Relaxed structures: amorphous Fe53Co33Y14

A learned potential made each cell by melting and quenching, and DFT then relaxed it at 0 K.

A cell of the glass, with its volume free (Co32Fe52Y14), relaxed in r2SCAN:
98
Lattice="11.1906 0 0 0 11.1906 0 0 0 11.1906" pbc="T T T"
Co 4.875 4.296 0.006
Y 9.981 3.702 0.133
Co 5.964 9.007 0.114
Fe 3.712 1.925 0.228
Fe 3.87 10.521 0.223
Fe 1.705 0.16 0.69
Co 6.091 0.172 0.717
Co 2.708 4.109 0.676
Fe 10.659 0.941 0.788
Fe 3.847 8.044 0.85
Fe 8.439 10.624 1.134
Co 10.712 6.205 1.312
Y 7.125 4.711 1.413
Fe 8.204 1.769 1.544
Fe 1.757 6.986 1.473
Fe 5.734 2.253 1.848
Fe 4.206 5.735 1.823
Co 6.025 7.33 1.752
Y 10.906 9.131 2.142
Fe 1.303 2.255 2.195
Co 2.613 9.588 2.221
Fe 5.047 9.588 2.237
Fe 3.775 0.715 2.308
Fe 1.266 4.817 2.368
Co 8.799 6.785 2.597
Fe 7.519 8.872 2.59
Fe 3.584 3.344 2.753
Fe 6.433 0.05 3.041
Co 9.967 0.963 3.033
Co 1.413 0.039 3.279
Fe 3.754 7.745 3.318
Y 9.745 3.738 3.664
Fe 7.51 1.99 3.797
Fe 10.812 6.297 3.77
Fe 5.739 3.863 3.871
Co 8.521 10.568 3.985
Co 3.806 5.303 4.159
Y 6.545 6.459 4.226
Fe 5.104 1.679 4.291
Fe 2.678 1.779 4.339
Fe 9.217 8.297 4.324
Co 3.922 10.718 4.338
Fe 1.842 6.559 4.383
Fe 5.64 9.109 4.485
Co 1.478 3.973 4.57
Fe 0.309 1.724 4.721
Fe 2.061 9.108 4.668
Fe 10.955 10.444 4.857
Co 0.002 7.983 5.403
Fe 9.205 1.122 5.454
Fe 6.647 0.089 5.563
Fe 3.977 3.421 5.596
Co 4.033 7.233 5.595
Co 7.574 8.959 5.744
Co 1.941 0.127 5.827
Co 0.404 5.376 6.264
Co 4.001 1.257 6.404
Y 6.98 3.013 6.428
Co 5.199 5.29 6.436
Y 9.031 6.153 6.372
Fe 10.432 3.086 6.549
Fe 2.686 5.228 6.515
Co 1.978 7.509 6.642
Fe 1.737 2.563 6.656
Fe 9.585 9.685 6.712
Fe 6.207 7.439 6.851
Co 0.889 9.641 6.983
Y 4.214 9.623 6.979
Fe 11.108 0.679 7.08
Co 5.764 0.778 7.701
Fe 7.249 10.142 7.766
Co 10.94 7.656 7.88
Fe 8.741 1.008 7.967
Fe 4.082 6.838 8.153
Fe 8.542 8.1 8.341
Fe 9.206 3.468 8.542
Fe 0.579 3.903 8.483
Co 1.519 6.06 8.498
Y 3.612 3.777 8.794
Fe 1.882 8.424 8.826
Y 2.448 0.416 8.948
Y 6.916 5.419 8.882
Fe 6.204 8.256 9.1
Co 10.165 5.718 9.154
Fe 10.887 1.814 9.303
Fe 5.345 10.718 9.533
Y 10.597 10.054 9.668
Co 3.988 8.733 9.761
Y 6.489 2.204 10.018
Fe 7.656 10.193 10.068
Fe 2.894 6.511 10.424
Fe 8.899 1.092 10.483
Co 0.295 7.317 10.483
Fe 1.011 5.051 10.685
Co 5.282 6.576 10.699
Co 1.336 2.439 10.912
Y 8.489 7.539 11.097
Co 1.865 9.038 11.11

A cell of the glass, with its volume free (Co34Fe54Y14), relaxed in r2SCAN:
102
Lattice="11.2894 0 0 0 11.2894 0 0 0 11.2894" pbc="T T T"
Fe 7.042 9.958 0.106
Co 1.494 6.262 0.198
Fe 1.675 3.4 0.371
Y 6.898 3.405 0.372
Y 4.312 7.968 0.387
Fe 9.664 10.52 0.366
Fe 0.841 10.616 0.529
Y 10.35 1.842 0.589
Co 9.013 8.276 0.588
Fe 10.726 4.656 0.864
Co 3.153 10.477 1.022
Fe 4.929 0.761 1.177
Fe 7.492 0.692 1.339
Fe 8.488 5.761 1.334
Co 10.86 6.977 1.401
Fe 6.993 7.834 1.532
Fe 1.731 8.326 1.473
Fe 1.966 1.159 1.827
Co 5.597 5.765 1.777
Fe 10.883 9.332 2.11
Fe 1.34 5.455 2.34
Y 3.798 3.492 2.389
Fe 5.811 10.001 2.362
Fe 8.425 10.003 2.365
Fe 0.696 3.193 2.555
Co 8.871 3.714 2.595
Co 11.01 0.425 2.741
Co 3.367 6.543 2.764
Co 6.022 1.691 3.037
Fe 9.284 7.776 2.958
Co 8.808 1.353 3.132
Co 6.556 4.084 3.137
Co 3.443 8.991 3.109
Co 1.575 10.353 3.082
Co 3.96 0.034 3.227
Fe 10.252 5.487 3.364
Fe 7.448 6.318 3.424
Fe 5.391 7.716 3.351
Co 7.42 8.755 4.132
Fe 7.145 11.281 4.206
Fe 5.127 5.485 4.314
Y 0.87 7.731 4.333
Co 7.399 2.54 4.758
Y 10.487 2.773 4.819
Co 5.265 9.695 4.808
Y 2.087 1.295 4.931
Fe 8.297 4.806 4.918
Y 10.02 10.29 4.884
Co 5.043 3.216 5.021
Y 2.292 4.856 5.113
Co 3.878 7.511 5.12
Fe 4.966 0.844 5.153
Fe 9.069 7.349 5.312
Fe 2.95 9.717 5.4
Fe 6.597 6.996 5.788
Fe 10.525 5.461 5.886
Co 8.637 0.991 6.06
Co 7.406 9.91 6.194
Fe 6.372 4.367 6.61
Co 1.099 10.552 6.642
Co 4.582 5.846 6.743
Fe 8.616 3.291 6.75
Co 3.726 0.015 6.989
Fe 3.753 2.809 7.03
Fe 10.818 0.994 7.149
Fe 2.515 7.335 7.075
Fe 8.501 5.825 7.152
Fe 1.143 3.322 7.26
Y 6.461 1.474 7.532
Co 0.762 5.802 7.541
Y 5.038 8.847 7.539
Y 10.902 8.385 7.615
Fe 7.943 8.222 7.732
Co 8.914 10.844 7.919
Fe 1.84 1.06 8.008
Fe 10.262 4.224 8.102
Fe 2.873 5.013 8.135
Fe 6.449 6.27 8.316
Fe 9.225 1.942 8.723
Fe 7.618 4.088 8.848
Fe 4.048 1.151 9.021
Fe 5.066 3.966 9.001
Co 6.82 10.342 9.022
Co 4.214 6.625 9.175
Fe 0.272 2.352 9.332
Co 2.576 3.076 9.312
Y 2.283 9.737 9.298
Co 1.87 7.013 9.391
Fe 10.898 11.182 9.521
Fe 9.053 9.298 9.694
Fe 0.803 4.743 9.767
Y 9.379 6.383 9.876
Co 6.749 8.087 9.928
Co 8.315 0.485 10.202
Co 9.594 3.769 10.282
Fe 6.085 1.165 10.377
Fe 4.783 10.572 10.397
Fe 1.983 1.048 10.605
Fe 6.147 5.931 10.735
Fe 0.035 8.524 10.788
Fe 3.591 5.032 10.861
Co 3.968 2.377 11.054

A cell of the glass, with its volume free (Co32Fe52Y14), relaxed in r2SCAN:
98
Lattice="11.1493 0 0 0 11.1493 0 0 0 11.1493" pbc="T T T"
Y 6.059 4.336 0.058
Y 8.374 1.725 0.444
Fe 0.058 2.494 0.428
Co 8.691 9.898 0.393
Y 2.733 3.406 0.481
Y 8.645 6.579 0.453
Fe 2.13 10.23 0.468
Fe 3.609 6.237 0.671
Co 11.065 8.794 0.673
Fe 10.77 11.109 0.813
Fe 6.405 10.834 0.879
Co 4.639 8.696 1.369
Fe 2.144 8.078 1.627
Co 3.914 0.235 1.689
Fe 10.737 4.626 1.71
Co 1.612 1.139 1.848
Fe 5.855 6.531 1.817
Fe 7.149 8.684 1.966
Co 5.452 1.991 2.196
Co 8.565 3.855 2.171
Co 1.868 5.696 2.256
Fe 11.106 7.087 2.25
Co 9.447 8.751 2.457
Fe 10.29 1.692 2.579
Co 4.092 4.545 2.581
Fe 8.562 10.868 2.733
Fe 6.347 4.077 2.923
Co 1.261 3.52 2.983
Co 7.622 1.835 3.133
Fe 3.789 6.856 3.064
Fe 5.803 10.508 3.131
Co 3.33 2.328 3.304
Y 0.596 10.117 3.38
Co 3.487 9.162 3.505
Co 5.673 8.055 3.723
Y 8.263 6.118 3.762
Fe 0.238 5.52 4.05
Fe 10.003 3.502 4.078
Fe 1.732 7.51 4.186
Fe 3.082 0.176 4.31
Fe 0.85 1.719 4.299
Co 5.422 5.761 4.434
Fe 7.762 8.94 4.379
Fe 10.375 7.753 4.493
Fe 5.213 1.275 4.641
Fe 2.708 5.024 4.623
Co 9.662 1.142 4.793
Fe 7.454 0.157 4.942
Fe 4.672 3.647 4.879
Fe 5.223 9.799 5.337
Co 9.58 10.002 5.391
Y 7.467 3.163 5.537
Fe 3.91 7.216 5.599
Fe 2.775 2.207 5.728
Fe 0.833 3.772 5.708
Fe 6.468 7.467 5.9
Fe 2.64 9.294 5.888
Co 10.122 5.278 5.973
Co 0.332 8.691 6.164
Fe 1.097 6.369 6.378
Fe 8.951 7.469 6.415
Co 3.719 0.162 6.646
Co 9.947 2.745 6.601
Fe 7.439 9.545 6.758
Y 0.607 0.358 6.943
Co 6.177 0.402 6.89
Fe 3.057 4.29 6.931
Fe 4.852 2.437 7.004
Fe 8.777 0.587 7.116
Y 5.576 5.356 7.532
Fe 9.681 9.463 7.719
Co 2.989 6.562 7.804
Y 4.84 8.843 8.024
Co 10.612 7.222 8.15
Fe 1.587 8.352 8.117
Co 2.701 1.763 8.251
Y 8.887 5.134 8.408
Fe 7.521 7.777 8.516
Y 0.951 3.927 8.575
Y 7.143 2.268 8.729
Fe 4.792 0.592 8.812
Fe 10.013 2.232 8.993
Fe 2.595 10.446 8.985
Fe 7.274 10.495 9.137
Co 4.223 3.129 9.235
Fe 9.626 11.128 9.521
Co 3.58 5.35 9.614
Co 0.435 9.583 9.688
Fe 9.425 8.542 9.82
Fe 0.807 0.928 9.943
Fe 5.249 6.995 10.251
Fe 3.061 8.284 10.357
Co 3.05 0.998 10.537
Y 0.81 6.442 10.606
Co 4.653 10.133 10.63
Co 9.83 4.019 10.685
Fe 6.8 8.735 10.698
Fe 5.281 1.554 10.968

A cell of the glass, with its volume free (Co34Fe54Y14), relaxed in r2SCAN:
102
Lattice="11.3185 0 0 0 11.3185 0 0 0 11.3185" pbc="T T T"
Fe 6.667 6.9 0.019
Fe 2.915 5.782 0.056
Fe 6.621 9.549 0.096
Fe 6.015 0.855 0.196
Co 0.291 10.74 0.162
Y 1.128 8.062 0.528
Y 0.724 2.032 0.839
Fe 5.11 3.166 0.938
Co 7.313 4.738 1.099
Fe 4.568 10.44 1.102
Fe 0.996 5.018 1.295
Fe 5.091 5.814 1.701
Fe 7.319 2.456 1.849
Co 2.28 10.86 1.815
Fe 10.019 4.307 1.857
Y 8.511 7.177 2.067
Fe 5.599 8.231 2.065
Fe 3.131 4.212 2.312
Co 2.998 6.672 2.255
Co 3.233 8.927 2.385
Fe 11.205 6.689 2.62
Y 10.989 10.183 2.734
Y 7.165 10.839 2.793
Y 3.965 1.554 2.967
Fe 5.72 3.891 3.177
Co 0.966 3.322 3.263
Fe 8.099 4.414 3.416
Y 9.789 1.998 3.656
Co 6.487 6.19 3.667
Co 4.58 10.343 3.768
Fe 1.633 5.508 3.902
Fe 1.507 8.039 3.858
Co 10.307 5.114 4.04
Co 7.096 2.339 4.291
Co 4.078 5.033 4.273
Co 10.016 7.977 4.258
Co 7.473 8.235 4.329
Fe 2.365 10.303 4.41
Fe 1.254 1.288 4.49
Co 9.063 10.022 4.719
Y 4.346 7.719 4.819
Fe 5.768 0.637 5.229
Fe 2.666 3.407 5.238
Fe 8.548 6.292 5.172
Fe 0.27 3.754 5.456
Fe 6.59 4.686 5.537
Fe 0.192 6.792 5.531
Fe 0.108 9.394 5.495
Co 5.034 2.944 5.611
Co 8.815 3.774 5.645
Co 6.405 9.662 5.602
Co 8.268 0.609 5.66
Co 3.375 1.138 5.79
Fe 10.643 0.308 6.026
Co 2.292 5.854 6.242
Fe 2.057 8.422 6.395
Co 6.533 7.11 6.498
Fe 4.218 10.342 6.501
Co 1.697 10.808 6.552
Fe 4.509 5.141 6.666
Co 7.249 2.41 6.799
Co 10.206 5.325 6.778
Fe 1.254 1.82 6.966
Fe 10.159 2.48 7.049
Y 8.917 8.722 7.108
Co 6.687 11.08 7.306
Co 5.046 1.408 7.485
Co 3.371 3.07 7.525
Fe 7.985 5.472 7.55
Fe 3.752 7.242 7.73
Fe 1.086 4.133 7.762
Fe 5.662 8.898 7.957
Fe 8.898 0.598 8.054
Co 3.058 0.595 8.315
Fe 5.949 3.778 8.317
Fe 3.055 9.536 8.454
Fe 5.76 6.23 8.617
Y 0.864 7.025 8.592
Fe 8.443 3.035 8.798
Y 0.295 10.908 8.801
Co 10.234 4.645 8.975
Fe 3.273 4.939 8.985
Fe 6.731 1.324 9.094
Co 9.367 6.76 9.17
Fe 10.843 2.41 9.346
Co 7.335 7.812 9.302
Co 7.323 10.286 9.331
Fe 1.977 2.349 9.409
Fe 4.877 10.934 9.604
Co 4.582 2.462 9.731
Fe 7.771 5.203 9.994
Fe 0.913 4.449 10.239
Fe 5.224 4.921 10.608
Y 4.303 8.058 10.599
Fe 6.911 3.036 10.696
Y 9.443 9.01 10.764
Fe 2.511 10.422 10.776
Y 8.903 0.856 11.11
Co 9.339 3.631 11.06
Fe 10.261 5.845 11.237
Fe 3.466 1.14 11.28
Fe 2.973 3.543 11.267
